Relaxed structures: Pnnm OsAs2(010) on P63/mmc MoTe2(0001)

2 cells of OsAs2(010) on 3 of MoTe2(0001), with [101] along [1-100]; the film is strained by +1.4% and −1.7% in the plane and +0.5% along its normal. The learned potential PET-MAD placed the film on the substrate, for up to three pairs of terminations. DFT then relaxed up to 6 Å on each side of the interface, with the rest of the substrate held and the rest of the film rigid, and the same atoms of each slab alone.

The interface (32 As, 12 Mo, 16 Os and 24 Te atoms), relaxed in r2SCAN+rVV10:
84
Lattice="0 6.1415 0 -5.3187 -3.0708 0 0 0 64" pbc="T T F"
Te -3.551 -2.047 6.749
Te -1.778 1.024 6.749
Te -0.005 4.094 6.749
Mo -1.78 -1.023 8.539
Mo -3.553 2.048 8.539
Mo -0.007 2.048 8.539
Te -3.552 -2.047 10.332
Te -1.779 1.024 10.332
Te -0.006 4.094 10.332
Te -1.773 -1.024 13.81
Te -3.546 2.047 13.81
Te 0 2.047 13.81
Mo -3.546 -2.047 15.606
Mo -1.773 1.024 15.606
Mo 0 4.094 15.606
Te -1.773 -1.024 17.401
Te -3.546 2.047 17.401
Te 0 2.047 17.401
Te -3.546 -2.047 20.93
Te -1.773 1.024 20.93
Te 0 4.094 20.93
Mo -1.773 -1.024 22.725
Mo -3.546 2.047 22.725
Mo 0 2.047 22.725
Te -3.546 -2.047 24.521
Te -1.773 1.024 24.521
Te 0 4.094 24.521
Te -1.794 -0.93 27.826
Te -3.554 2.134 27.823
Te -0.026 2.134 28.045
Mo -1.976 1.01 29.709
Mo -3.395 4.089 29.686
Mo -0.01 4.391 29.676
Te -0.024 2.151 31.218
Te -1.776 -0.963 31.588
Te -3.58 2.174 31.597
As -3.909 -0.338 33.949
As -1.169 1.215 33.966
Os -3.369 1.885 34.831
Os -0.762 3.497 34.905
As -2.978 4.23 35.611
As -0.272 5.777 35.63
As -2.964 1.187 37.042
As -0.323 2.747 37.073
Os -3.434 -1.089 37.888
Os -0.756 0.45 37.894
As -3.88 2.775 38.718
As -1.236 4.328 38.737
As -3.878 -0.286 40.153
As -1.219 1.249 40.153
Os -3.432 1.986 40.997
Os -0.772 3.522 40.997
As -2.979 4.266 41.829
As -0.32 5.801 41.829
As -2.978 1.192 43.274
As -0.318 2.728 43.274
Os -3.429 -1.087 44.108
Os -0.77 0.449 44.108
As -3.878 2.78 44.95
As -1.219 4.316 44.95
As -3.878 -0.286 46.383
As -1.219 1.249 46.383
Os -3.432 1.986 47.227
Os -0.772 3.522 47.227
As -2.979 4.266 48.059
As -0.32 5.801 48.059
As -2.978 1.192 49.504
As -0.318 2.728 49.504
Os -3.429 -1.087 50.337
Os -0.77 0.449 50.337
As -3.878 2.78 51.18
As -1.219 4.316 51.18
As -3.894 -0.271 52.597
As -1.235 1.264 52.597
Os -3.426 1.983 53.444
Os -0.766 3.519 53.444
As -2.975 4.28 54.255
As -0.316 5.815 54.255
As -2.956 1.177 55.748
As -0.296 2.712 55.748
Os -3.377 -1.16 56.431
Os -0.718 0.376 56.431
As -3.881 2.778 57.472
As -1.221 4.313 57.472

The strained slab of Pnnm OsAs2(010) alone (32 As and 16 Os atoms), relaxed in r2SCAN+rVV10:
48
Lattice="0 6.1415 0 -5.3187 -3.0708 0 0 0 38.4" pbc="T T F"
As -3.903 -0.213 7.387
As -1.244 1.323 7.387
Os -3.409 2.002 8.434
Os -0.75 3.537 8.434
As -2.99 4.347 9.114
As -0.331 5.883 9.114
As -2.993 1.281 10.597
As -0.334 2.816 10.597
Os -3.446 -1.004 11.419
Os -0.787 0.531 11.419
As -3.91 2.868 12.259
As -1.251 4.404 12.259
As -3.897 -0.212 13.684
As -1.238 1.323 13.684
Os -3.45 2.06 14.528
Os -0.791 3.596 14.528
As -2.998 4.34 15.361
As -0.339 5.875 15.361
As -2.996 1.266 16.805
As -0.337 2.801 16.805
Os -3.448 -1.013 17.639
Os -0.789 0.523 17.639
As -3.897 2.854 18.481
As -1.238 4.39 18.481
As -3.897 -0.212 19.914
As -1.238 1.323 19.914
Os -3.45 2.06 20.758
Os -0.791 3.596 20.758
As -2.998 4.34 21.59
As -0.339 5.875 21.59
As -2.996 1.266 23.035
As -0.337 2.801 23.035
Os -3.448 -1.013 23.869
Os -0.789 0.523 23.869
As -3.897 2.854 24.711
As -1.238 4.39 24.711
As -3.913 -0.197 26.128
As -1.254 1.339 26.128
Os -3.445 2.057 26.975
Os -0.785 3.593 26.975
As -2.994 4.354 27.786
As -0.334 5.889 27.786
As -2.974 1.251 29.279
As -0.315 2.786 29.279
Os -3.396 -1.086 29.962
Os -0.737 0.45 29.962
As -3.9 2.852 31.003
As -1.24 4.387 31.003
